Relaxed structures from a DFT study of these cases:
- HfI4 adsorbed on Cu2O(100) with 5.6 bridging OH per nm² (a model of copper's native oxide)
- the reaction HfI4 → HfI3* + I* (with one of the surface's OH pulled off it and onto the Hf in the product's settled form) on Cu2O(100) with 5.6 bridging OH per nm² (a model of copper's native oxide)
- the reaction O-H* + HfI4 → O-HfI3* + HI on Cu2O(100) with 5.6 bridging OH per nm² (a model of copper's native oxide)

They can include metastable forms and reference structures, such as a clean host or a free molecule. Learned potentials proposed many of the starting structures, and made any amorphous part.

A slab (Cu64H16O40), relaxed in r2SCAN+rVV10 with the first 56 atoms held:
120
Lattice="11.9648 0 0 0 11.9648 0 0 0 27.5" pbc="T T F"
H 2.984 0.804 6.008
H 8.967 0.816 6.012
H 5.975 3.802 6.002
H 11.955 3.81 6.005
H 2.991 6.791 6.003
H 8.97 6.787 6
H -0.001 9.783 6.015
H 5.982 9.79 6.003
O 5.976 2.989 6.521
O 11.957 2.994 6.521
O 2.989 5.976 6.522
O 8.971 5.975 6.521
O 5.98 8.975 6.521
O 11.962 8.967 6.53
O 2.984 11.954 6.526
O 8.966 11.963 6.525
Cu 1.565 0.014 7.71
Cu 4.402 0.014 7.711
Cu 7.549 0.019 7.712
Cu 10.384 0.017 7.71
Cu 1.411 3.013 7.706
Cu 4.558 3.011 7.706
Cu 7.394 3.013 7.707
Cu 10.54 3.014 7.707
Cu 1.57 6.001 7.706
Cu 4.406 5.999 7.708
Cu 7.552 5.999 7.706
Cu 10.388 6.001 7.708
Cu 1.416 8.988 7.714
Cu 4.563 8.997 7.706
Cu 7.397 8.995 7.708
Cu 10.542 8.988 7.713
O 5.975 0.001 8.656
O 2.984 2.988 8.651
O 8.967 2.99 8.653
O 5.98 5.982 8.652
O 11.962 5.983 8.652
O 2.992 8.972 8.655
O 8.968 8.971 8.656
O 11.957 11.963 8.655
Cu 2.983 1.487 9.714
Cu 5.978 1.505 9.71
Cu 8.969 1.488 9.714
Cu 11.958 1.503 9.708
Cu 2.985 4.491 9.708
Cu 5.98 4.481 9.716
Cu 8.97 4.493 9.71
Cu 11.96 4.482 9.714
Cu 2.989 7.469 9.715
Cu 5.978 7.486 9.708
Cu 8.969 7.469 9.718
Cu 11.961 7.485 9.71
Cu 2.986 10.476 9.71
Cu 5.977 10.464 9.718
Cu 8.969 10.476 9.71
Cu 11.958 10.46 9.715
O 0.001 2.99 10.788
O 5.978 2.99 10.791
O 2.987 5.977 10.789
O 8.963 5.977 10.792
O 5.982 8.971 10.791
O 11.958 8.97 10.792
O 2.979 11.962 10.791
O 8.968 11.962 10.79
Cu 4.472 0.004 11.865
Cu 1.491 2.986 11.864
Cu 4.489 2.987 11.867
Cu 7.47 2.992 11.865
Cu 10.475 2.979 11.863
Cu 1.494 5.97 11.862
Cu 4.475 5.978 11.867
Cu 7.473 5.975 11.868
Cu 10.456 5.982 11.865
Cu 1.486 8.975 11.865
Cu 4.49 8.965 11.864
Cu 7.47 8.97 11.869
Cu 10.468 8.966 11.867
Cu 1.49 11.956 11.867
Cu 7.476 11.955 11.866
Cu 10.458 11.958 11.865
O 2.989 2.986 12.927
O 8.973 2.984 12.926
O 5.974 5.976 12.929
O 11.958 5.975 12.926
O 2.988 8.972 12.926
O 8.969 8.967 12.93
O 5.974 11.962 12.927
O 11.955 11.952 12.928
Cu 2.974 1.412 13.869
Cu 8.946 1.418 13.883
Cu 0.021 1.564 13.865
Cu 6.004 1.562 13.886
Cu 5.964 4.402 13.873
Cu 11.944 4.408 13.881
Cu 3.004 4.563 13.867
Cu 8.992 4.55 13.883
Cu 2.962 7.405 13.882
Cu 8.95 7.391 13.87
Cu 0.021 7.541 13.884
Cu 5.993 7.551 13.87
Cu 5.954 10.395 13.883
Cu 11.946 10.379 13.872
Cu 3.012 10.537 13.884
Cu 8.983 10.543 13.87
O 0.067 2.983 15.051
O 5.94 2.985 15.061
O 3.032 5.982 15.054
O 8.919 5.972 15.056
O 6.025 8.972 15.055
O 11.924 8.961 15.061
O 2.951 11.96 15.058
O 9.011 11.961 15.057
H 3.751 0.037 15.596
H 11.25 2.938 15.615
H 6.735 3.029 15.605
H 2.238 5.939 15.601
H 9.711 6.015 15.606
H 5.234 8.931 15.605
H 0.756 9.003 15.602
H 8.216 11.92 15.603

A slab (Cu64H16HfI4O40), relaxed in r2SCAN+rVV10 with the first 56 atoms held:
125
Lattice="11.9648 0 0 0 11.9648 0 0 0 27.5" pbc="T T F"
H 2.984 0.804 6.008
H 8.967 0.816 6.012
H 5.975 3.802 6.002
H 11.955 3.81 6.005
H 2.991 6.791 6.003
H 8.97 6.787 6
H -0.001 9.783 6.015
H 5.982 9.79 6.003
O 5.976 2.989 6.521
O 11.957 2.994 6.521
O 2.989 5.976 6.522
O 8.971 5.975 6.521
O 5.98 8.975 6.521
O 11.962 8.967 6.53
O 2.984 11.954 6.526
O 8.966 11.963 6.525
Cu 1.565 0.014 7.71
Cu 4.402 0.014 7.711
Cu 7.549 0.019 7.712
Cu 10.384 0.017 7.71
Cu 1.411 3.013 7.706
Cu 4.558 3.011 7.706
Cu 7.394 3.013 7.707
Cu 10.54 3.014 7.707
Cu 1.57 6.001 7.706
Cu 4.406 5.999 7.708
Cu 7.552 5.999 7.706
Cu 10.388 6.001 7.708
Cu 1.416 8.988 7.714
Cu 4.563 8.997 7.706
Cu 7.397 8.995 7.708
Cu 10.542 8.988 7.713
O 5.975 0.001 8.656
O 2.984 2.988 8.651
O 8.967 2.99 8.653
O 5.98 5.982 8.652
O 11.962 5.983 8.652
O 2.992 8.972 8.655
O 8.968 8.971 8.656
O 11.957 11.963 8.655
Cu 2.983 1.487 9.714
Cu 5.978 1.505 9.71
Cu 8.969 1.488 9.714
Cu 11.958 1.503 9.708
Cu 2.985 4.491 9.708
Cu 5.98 4.481 9.716
Cu 8.97 4.493 9.71
Cu 11.96 4.482 9.714
Cu 2.989 7.469 9.715
Cu 5.978 7.486 9.708
Cu 8.969 7.469 9.718
Cu 11.961 7.485 9.71
Cu 2.986 10.476 9.71
Cu 5.977 10.464 9.718
Cu 8.969 10.476 9.71
Cu 11.958 10.46 9.715
O 8.945 -0.001 10.796
O 5.982 2.99 10.779
O 11.933 2.99 10.782
O 3.023 5.976 10.79
O 8.913 5.977 10.801
O 0.02 8.969 10.793
O 6.031 8.971 10.789
O 2.997 11.962 10.785
Cu 1.474 2.983 11.834
Cu 1.511 5.973 11.844
Cu 1.537 8.958 11.847
Cu 1.497 11.942 11.85
Cu 10.463 11.953 11.838
Cu 4.514 2.986 11.872
Cu 7.416 3.006 11.916
Cu 10.436 3.001 11.851
Cu 4.493 5.992 11.905
Cu 7.443 5.981 11.916
Cu 10.424 5.978 11.854
Cu 4.579 8.958 11.918
Cu 7.519 8.975 11.87
Cu 10.499 8.96 11.879
Cu 4.476 11.944 11.877
Cu 7.46 11.956 11.887
O 2.987 2.981 12.873
O 8.939 3.04 12.925
O 11.952 5.965 12.877
O 3.043 8.944 12.909
O 11.961 11.932 12.902
O 5.964 5.987 13.009
O 9.005 8.958 12.959
O 5.962 11.959 12.951
Cu 5.928 1.728 13.716
Cu 5.887 4.236 13.745
Cu 0.015 1.55 13.84
Cu 6.158 7.647 13.8
Cu 6.041 10.344 13.827
Cu 2.911 1.437 13.854
Cu 9.098 1.479 13.871
Cu 11.95 4.411 13.854
Cu 2.95 4.517 13.864
Cu 9.027 4.58 13.915
Cu 2.947 7.376 13.873
Cu 9.067 7.357 13.875
Cu 0.054 7.513 13.861
Cu 0.058 10.365 13.869
Cu 2.947 10.522 13.862
Cu 9.211 10.548 13.868
O 2.74 0.01 14.987
O 9.382 0.048 14.976
O 0.086 2.981 15.005
O 2.784 5.93 15.014
O 0.025 8.931 15.031
O 8.962 5.977 15.137
O 6.577 9.017 15.097
H 7.547 9.153 15.051
H 11.313 2.941 15.626
H 0.798 8.924 15.611
H 3.391 0.006 15.699
H 3.463 5.939 15.7
H 9.735 6.007 15.715
H 8.789 11.949 15.736
I 5.999 2.942 15.86
H 7.474 6.117 16.041
O 6.691 6.482 16.517
I 3.684 9.008 16.707
Hf 6.33 8.204 17.166
I 8.786 9.478 17.424
I 5.959 7.749 19.824

A slab (Cu64H16O40), relaxed in r2SCAN+rVV10 with the first 56 atoms held:
120
Lattice="11.9648 0 0 0 11.9648 0 0 0 27.5" pbc="T T F"
H 2.984 0.804 6.008
H 8.967 0.816 6.012
H 5.975 3.802 6.002
H 11.955 3.81 6.005
H 2.991 6.791 6.003
H 8.97 6.787 6
H -0.001 9.783 6.015
H 5.982 9.79 6.003
O 5.976 2.989 6.521
O 11.957 2.994 6.521
O 2.989 5.976 6.522
O 8.971 5.975 6.521
O 5.98 8.975 6.521
O 11.962 8.967 6.53
O 2.984 11.954 6.526
O 8.966 11.963 6.525
Cu 1.565 0.014 7.71
Cu 4.402 0.014 7.711
Cu 7.549 0.019 7.712
Cu 10.384 0.017 7.71
Cu 1.411 3.013 7.706
Cu 4.558 3.011 7.706
Cu 7.394 3.013 7.707
Cu 10.54 3.014 7.707
Cu 1.57 6.001 7.706
Cu 4.406 5.999 7.708
Cu 7.552 5.999 7.706
Cu 10.388 6.001 7.708
Cu 1.416 8.988 7.714
Cu 4.563 8.997 7.706
Cu 7.397 8.995 7.708
Cu 10.542 8.988 7.713
O 5.975 0.001 8.656
O 2.984 2.988 8.651
O 8.967 2.99 8.653
O 5.98 5.982 8.652
O 11.962 5.983 8.652
O 2.992 8.972 8.655
O 8.968 8.971 8.656
O 11.957 11.963 8.655
Cu 2.983 1.487 9.714
Cu 5.978 1.505 9.71
Cu 8.969 1.488 9.714
Cu 11.958 1.503 9.708
Cu 2.985 4.491 9.708
Cu 5.98 4.481 9.716
Cu 8.97 4.493 9.71
Cu 11.96 4.482 9.714
Cu 2.989 7.469 9.715
Cu 5.978 7.486 9.708
Cu 8.969 7.469 9.718
Cu 11.961 7.485 9.71
Cu 2.986 10.476 9.71
Cu 5.977 10.464 9.718
Cu 8.969 10.476 9.71
Cu 11.958 10.46 9.715
O 5.973 2.99 10.792
O 11.962 2.99 10.79
O 2.991 5.977 10.788
O 8.968 5.977 10.794
O 5.984 8.971 10.788
O 11.963 8.97 10.792
O 2.985 11.962 10.79
O 8.969 11.962 10.791
Cu 1.485 2.985 11.87
Cu 4.483 2.985 11.87
Cu 7.464 2.985 11.868
Cu 10.467 2.986 11.861
Cu 1.503 5.976 11.867
Cu 4.481 5.973 11.866
Cu 7.48 5.975 11.872
Cu 10.466 5.981 11.859
Cu 1.494 8.968 11.862
Cu 4.497 8.968 11.864
Cu 7.475 8.967 11.861
Cu 10.475 8.967 11.871
Cu 1.499 11.957 11.87
Cu 4.476 11.962 11.866
Cu 7.48 11.96 11.869
Cu 10.464 11.953 11.86
O 2.984 2.982 12.934
O 8.967 2.984 12.929
O 0.001 5.984 12.924
O 5.98 5.974 12.932
O 2.998 8.968 12.921
O 8.972 8.966 12.928
O 11.962 11.949 12.928
O 5.978 11.96 12.928
Cu 2.972 1.41 13.881
Cu 9.009 1.412 13.879
Cu 5.999 1.566 13.876
Cu 11.961 1.56 13.87
Cu 5.998 4.402 13.877
Cu 11.96 4.411 13.869
Cu 2.98 4.556 13.878
Cu 9.006 4.555 13.881
Cu 2.998 7.4 13.873
Cu 8.984 7.389 13.868
Cu 6.003 7.548 13.876
Cu 0.02 7.553 13.876
Cu 0.018 10.378 13.877
Cu 6.003 10.389 13.875
Cu 2.99 10.534 13.874
Cu 8.988 10.543 13.868
O 0.034 2.985 15.045
O 5.973 2.983 15.06
O 2.94 5.982 15.051
O 8.989 5.976 15.065
O 5.98 8.969 15.057
O 11.948 8.965 15.069
O 2.926 11.95 15.055
O 8.995 11.956 15.064
H 6.78 2.983 15.589
H 11.201 2.985 15.587
H 3.729 5.973 15.607
H 9.815 6.008 15.563
H 0.792 8.965 15.596
H 6.79 8.969 15.583
H 9.822 11.924 15.562
H 3.712 11.959 15.615

A slab (Cu64H15HfI3O40), relaxed in r2SCAN+rVV10 with the first 56 atoms held:
123
Lattice="11.9648 0 0 0 11.9648 0 0 0 27.5" pbc="T T F"
H 2.984 0.804 6.008
H 8.967 0.816 6.012
H 5.975 3.802 6.002
H 11.955 3.81 6.005
H 2.991 6.791 6.003
H 8.97 6.787 6
H -0.001 9.783 6.015
H 5.982 9.79 6.003
O 5.976 2.989 6.521
O 11.957 2.994 6.521
O 2.989 5.976 6.522
O 8.971 5.975 6.521
O 5.98 8.975 6.521
O 11.962 8.967 6.53
O 2.984 11.954 6.526
O 8.966 11.963 6.525
Cu 1.565 0.014 7.71
Cu 4.402 0.014 7.711
Cu 7.549 0.019 7.712
Cu 10.384 0.017 7.71
Cu 1.411 3.013 7.706
Cu 4.558 3.011 7.706
Cu 7.394 3.013 7.707
Cu 10.54 3.014 7.707
Cu 1.57 6.001 7.706
Cu 4.406 5.999 7.708
Cu 7.552 5.999 7.706
Cu 10.388 6.001 7.708
Cu 1.416 8.988 7.714
Cu 4.563 8.997 7.706
Cu 7.397 8.995 7.708
Cu 10.542 8.988 7.713
O 5.975 0.001 8.656
O 2.984 2.988 8.651
O 8.967 2.99 8.653
O 5.98 5.982 8.652
O 11.962 5.983 8.652
O 2.992 8.972 8.655
O 8.968 8.971 8.656
O 11.957 11.963 8.655
Cu 2.983 1.487 9.714
Cu 5.978 1.505 9.71
Cu 8.969 1.488 9.714
Cu 11.958 1.503 9.708
Cu 2.985 4.491 9.708
Cu 5.98 4.481 9.716
Cu 8.97 4.493 9.71
Cu 11.96 4.482 9.714
Cu 2.989 7.469 9.715
Cu 5.978 7.486 9.708
Cu 8.969 7.469 9.718
Cu 11.961 7.485 9.71
Cu 2.986 10.476 9.71
Cu 5.977 10.464 9.718
Cu 8.969 10.476 9.71
Cu 11.958 10.46 9.715
O 8.922 0 10.789
O 0.08 2.99 10.783
O 6.042 2.986 10.779
O 2.978 5.973 10.789
O 8.951 5.977 10.794
O 5.998 8.977 10.794
O 11.916 8.971 10.789
O 2.948 11.961 10.792
Cu 1.591 2.984 11.846
Cu 4.489 6.071 11.833
Cu 7.438 6.08 11.841
Cu 4.477 9.011 11.84
Cu 4.444 0.038 11.865
Cu 10.394 0.033 11.886
Cu 7.418 0.055 11.854
Cu 4.609 2.939 11.921
Cu 7.509 3.028 11.894
Cu 10.555 3.069 11.855
Cu 1.481 6.007 11.859
Cu 10.446 5.99 11.863
Cu 1.447 8.976 11.859
Cu 7.477 9.025 11.9
Cu 10.447 8.999 11.896
Cu 1.444 11.959 11.862
O 11.9 0.04 12.924
O 5.935 0.219 12.923
O 3.084 2.917 12.929
O 9.054 3.08 12.901
O 11.943 6.005 12.922
O 5.96 6.137 12.93
O 2.963 8.968 12.891
O 8.974 9.053 12.99
Cu 6 4.304 13.452
Cu 8.914 1.44 13.737
Cu 0.198 1.601 13.845
Cu 6.09 1.901 13.848
Cu 0.255 4.451 13.846
Cu 3.095 7.393 13.836
Cu 2.974 1.374 13.92
Cu 3.307 4.467 13.881
Cu 8.58 4.568 13.885
Cu 8.67 7.496 13.914
Cu 11.947 7.567 13.88
Cu 5.895 7.706 13.871
Cu 11.924 10.438 13.881
Cu 2.936 10.519 13.873
Cu 5.81 10.597 13.852
Cu 8.757 10.64 13.889
O 8.541 0.123 14.99
O 0.57 3.022 14.95
O 3.247 5.941 14.977
O 8.23 6.043 14.95
O 11.809 8.999 15.021
O 5.596 9.143 14.973
O 2.81 11.916 15.063
H 4.037 6.043 15.521
O 6.511 2.351 15.676
H 11.91 3.028 15.695
H 0.535 9.02 15.693
H 3.539 11.889 15.708
H 8.722 5.952 15.776
H 6.146 9.219 15.762
H 5.696 2.521 16.163
Hf 7.921 1.029 16.529
I 9.541 3.343 16.839
I 5.537 11.73 17.418
I 9.35 11.645 18.458

A slab (Cu64H15HfI3O40), relaxed in r2SCAN+rVV10 with the first 56 atoms held:
123
Lattice="11.9648 0 0 0 11.9648 0 0 0 27.5" pbc="T T F"
H 2.984 0.804 6.008
H 8.967 0.816 6.012
H 5.975 3.802 6.002
H 11.955 3.81 6.005
H 2.991 6.791 6.003
H 8.97 6.787 6
H -0.001 9.783 6.015
H 5.982 9.79 6.003
O 5.976 2.989 6.521
O 11.957 2.994 6.521
O 2.989 5.976 6.522
O 8.971 5.975 6.521
O 5.98 8.975 6.521
O 11.962 8.967 6.53
O 2.984 11.954 6.526
O 8.966 11.963 6.525
Cu 1.565 0.014 7.71
Cu 4.402 0.014 7.711
Cu 7.549 0.019 7.712
Cu 10.384 0.017 7.71
Cu 1.411 3.013 7.706
Cu 4.558 3.011 7.706
Cu 7.394 3.013 7.707
Cu 10.54 3.014 7.707
Cu 1.57 6.001 7.706
Cu 4.406 5.999 7.708
Cu 7.552 5.999 7.706
Cu 10.388 6.001 7.708
Cu 1.416 8.988 7.714
Cu 4.563 8.997 7.706
Cu 7.397 8.995 7.708
Cu 10.542 8.988 7.713
O 5.975 0.001 8.656
O 2.984 2.988 8.651
O 8.967 2.99 8.653
O 5.98 5.982 8.652
O 11.962 5.983 8.652
O 2.992 8.972 8.655
O 8.968 8.971 8.656
O 11.957 11.963 8.655
Cu 2.983 1.487 9.714
Cu 5.978 1.505 9.71
Cu 8.969 1.488 9.714
Cu 11.958 1.503 9.708
Cu 2.985 4.491 9.708
Cu 5.98 4.481 9.716
Cu 8.97 4.493 9.71
Cu 11.96 4.482 9.714
Cu 2.989 7.469 9.715
Cu 5.978 7.486 9.708
Cu 8.969 7.469 9.718
Cu 11.961 7.485 9.71
Cu 2.986 10.476 9.71
Cu 5.977 10.464 9.718
Cu 8.969 10.476 9.71
Cu 11.958 10.46 9.715
O 8.931 0.002 10.787
O 0.114 2.989 10.776
O 5.997 2.987 10.797
O 3.046 5.975 10.798
O 8.887 5.982 10.795
O 6.019 8.967 10.788
O 11.928 8.97 10.789
O 2.879 11.963 10.78
Cu 7.509 3.019 11.848
Cu 10.568 3.036 11.809
Cu 1.521 5.996 11.834
Cu 10.41 6.007 11.827
Cu 1.472 8.93 11.841
Cu 4.511 8.92 11.831
Cu 4.378 11.937 11.829
Cu 7.393 11.951 11.798
Cu 10.386 0.009 11.903
Cu 1.592 3.011 11.876
Cu 4.56 2.985 11.94
Cu 4.499 5.896 11.936
Cu 7.414 5.926 11.909
Cu 7.492 9.006 11.89
Cu 10.454 9.022 11.888
Cu 1.388 11.942 11.86
O 9.06 3.084 12.843
O 11.943 6.02 12.839
O 2.999 8.891 12.864
O 5.888 11.931 12.859
O 3.06 3.025 12.993
O 8.976 9.124 12.978
O 11.877 11.931 12.961
O 5.97 5.771 13.053
Cu 8.879 1.46 13.691
Cu 5.999 1.59 13.748
Cu 0.052 4.469 13.815
Cu 8.943 4.632 13.838
Cu 5.85 10.358 13.824
Cu 2.855 10.46 13.801
Cu 2.864 1.417 13.853
Cu 0.025 1.562 13.856
Cu 2.958 7.366 13.88
Cu 5.932 7.413 13.891
Cu 8.869 7.539 13.883
Cu 11.901 7.545 13.857
Cu 11.911 10.36 13.91
Cu 8.68 10.701 13.879
Cu 6.271 4.182 13.979
Cu 2.934 4.582 13.953
O 0.207 3.03 14.943
O 2.621 11.899 14.912
O 8.379 0.197 14.951
O 8.67 6.073 14.964
O 5.754 8.908 14.963
O 2.813 6.006 15.117
O 11.776 8.93 15.064
O 6.381 2.734 15.262
H 11.49 3.04 15.633
H 6.432 8.952 15.649
H 3.277 11.911 15.628
H 3.55 6.031 15.739
H 9.271 6.05 15.719
H 0.538 8.922 15.697
H 5.558 2.759 15.783
Hf 7.674 1.187 16.4
I 9.291 3.329 17.086
I 5.066 0.629 17.34
I 8.714 11.45 18.278

A slab (Cu64H16HfI4O40), relaxed in r2SCAN+rVV10 with the first 56 atoms held:
125
Lattice="11.9648 0 0 0 11.9648 0 0 0 27.5" pbc="T T F"
H 2.984 0.804 6.008
H 8.967 0.816 6.012
H 5.975 3.802 6.002
H 11.955 3.81 6.005
H 2.991 6.791 6.003
H 8.97 6.787 6
H -0.001 9.783 6.015
H 5.982 9.79 6.003
O 5.976 2.989 6.521
O 11.957 2.994 6.521
O 2.989 5.976 6.522
O 8.971 5.975 6.521
O 5.98 8.975 6.521
O 11.962 8.967 6.53
O 2.984 11.954 6.526
O 8.966 11.963 6.525
Cu 1.565 0.014 7.71
Cu 4.402 0.014 7.711
Cu 7.549 0.019 7.712
Cu 10.384 0.017 7.71
Cu 1.411 3.013 7.706
Cu 4.558 3.011 7.706
Cu 7.394 3.013 7.707
Cu 10.54 3.014 7.707
Cu 1.57 6.001 7.706
Cu 4.406 5.999 7.708
Cu 7.552 5.999 7.706
Cu 10.388 6.001 7.708
Cu 1.416 8.988 7.714
Cu 4.563 8.997 7.706
Cu 7.397 8.995 7.708
Cu 10.542 8.988 7.713
O 5.975 0.001 8.656
O 2.984 2.988 8.651
O 8.967 2.99 8.653
O 5.98 5.982 8.652
O 11.962 5.983 8.652
O 2.992 8.972 8.655
O 8.968 8.971 8.656
O 11.957 11.963 8.655
Cu 2.983 1.487 9.714
Cu 5.978 1.505 9.71
Cu 8.969 1.488 9.714
Cu 11.958 1.503 9.708
Cu 2.985 4.491 9.708
Cu 5.98 4.481 9.716
Cu 8.97 4.493 9.71
Cu 11.96 4.482 9.714
Cu 2.989 7.469 9.715
Cu 5.978 7.486 9.708
Cu 8.969 7.469 9.718
Cu 11.961 7.485 9.71
Cu 2.986 10.476 9.71
Cu 5.977 10.464 9.718
Cu 8.969 10.476 9.71
Cu 11.958 10.46 9.715
O 0.04 2.99 10.782
O 5.987 2.989 10.793
O 3.01 5.977 10.786
O 8.936 5.978 10.791
O 0.014 8.97 10.79
O 5.929 8.972 10.788
O 2.967 11.961 10.799
O 8.958 11.961 10.79
Cu 1.509 5.99 11.842
Cu 10.444 5.985 11.842
Cu 7.433 8.938 11.839
Cu 4.45 0.016 11.889
Cu 1.531 2.96 11.868
Cu 4.51 2.951 11.888
Cu 7.487 3.012 11.859
Cu 10.51 3.012 11.856
Cu 4.48 5.952 11.891
Cu 7.457 5.965 11.885
Cu 10.483 8.929 11.852
Cu 1.457 8.986 11.928
Cu 4.44 9.002 11.869
Cu 1.459 11.954 11.86
Cu 7.48 11.963 11.881
Cu 10.445 11.953 11.868
O 5.971 0.02 12.93
O 8.999 3.026 12.905
O 11.96 6.067 12.871
O 8.952 8.906 12.867
O 11.931 11.898 12.929
O 3.021 2.91 12.955
O 5.97 5.942 12.965
O 2.97 9.033 12.97
Cu 11.884 7.73 13.741
Cu 11.884 10.179 13.743
Cu 9.066 1.411 13.788
Cu 11.93 1.583 13.783
Cu 0.017 4.508 13.817
Cu 9.086 10.506 13.761
Cu 2.757 1.379 13.934
Cu 6.066 1.558 13.92
Cu 6.046 4.379 13.926
Cu 2.951 4.507 13.862
Cu 8.969 4.57 13.908
Cu 2.957 7.432 13.873
Cu 8.902 7.377 13.888
Cu 5.891 7.529 13.882
Cu 5.858 10.419 13.868
Cu 2.75 10.573 13.948
O 0.165 3.052 14.903
O 2.837 5.968 14.979
O 5.702 8.981 14.991
O 9.03 11.925 15.029
O 6.047 2.959 15.103
O 8.809 5.981 15.085
O 2.446 11.963 15.154
H 8.115 11.83 15.362
H 11.481 3.018 15.621
H 3.534 5.966 15.645
H 6.832 2.962 15.67
H 9.53 6.022 15.725
H 6.392 9.034 15.674
H 0.799 0.142 15.763
O 11.806 0.294 15.932
I 11.745 8.894 15.917
H 3.1 11.96 15.864
Hf 10.231 11.881 16.9
I 9.241 2.495 17.266
I 8.043 10.093 17.48
I 11.37 11.449 19.332
